Relaxed crystal structures

CdFeS2 (I-42d), relaxed in r2SCAN:
{"group": "I-42d", "cell": {"a": 5.668, "c": 11.034}, "sites": [["Cd", "4a", 0, 0, 0], ["Fe", "4b", 0, 0, 0.5], ["S", "8d", 0.2831, 0.25, 0.125]]}

CdFeS2 (P-4m2), relaxed in r2SCAN:
{"group": "P-4m2", "cell": {"a": 4.024, "c": 5.512}, "sites": [["Fe", "1a", 0, 0, 0], ["Cd", "1c", 0.5, 0.5, 0.5], ["S", "2g", 0, 0.5, 0.2193]]}

FePS3 (C2/m), relaxed in r2SCAN:
{"group": "C2/m", "cell": {"a": 5.914, "b": 10.368, "c": 6.935, "beta": 106.49}, "sites": [["Fe", "4g", 0, 0.3231, 0], ["P", "4i", 0.05, 0, 0.1644], ["S", "4i", 0.7386, 0, 0.2307], ["S", "8j", 0.242, 0.1658, 0.2388]]}

CdFeS2 (R-3m), relaxed in r2SCAN:
{"group": "R-3m", "cell": {"a": 3.697, "c": 18.302}, "sites": [["Cd", "3a", 0, 0, 0], ["Fe", "3b", 0, 0, 0.5], ["S", "6c", 0, 0, 0.2422]]}

FeSiS3 (R3c), relaxed in r2SCAN:
{"group": "R3c", "cell": {"a": 5.771, "c": 15.481}, "sites": [["Fe", "6a", 0, 0, 0], ["Si", "6a", 0, 0, 0.2017], ["S", "18b", 0.0085, 0.3049, 0.0987]]}

FeSnS3 (Cc), relaxed in r2SCAN:
{"group": "Cc", "cell": {"a": 10.934, "b": 6.394, "c": 6.788, "beta": 123.16}, "sites": [["Sn", "4a", 0, 0.2489, 0], ["Fe", "4a", 0.2974, 0.2524, 0.8817], ["S", "4a", 0.881, 0.4508, 0.1768], ["S", "4a", 0.048, 0.8819, 0.1674], ["S", "4a", 0.2477, 0.4212, 0.178]]}
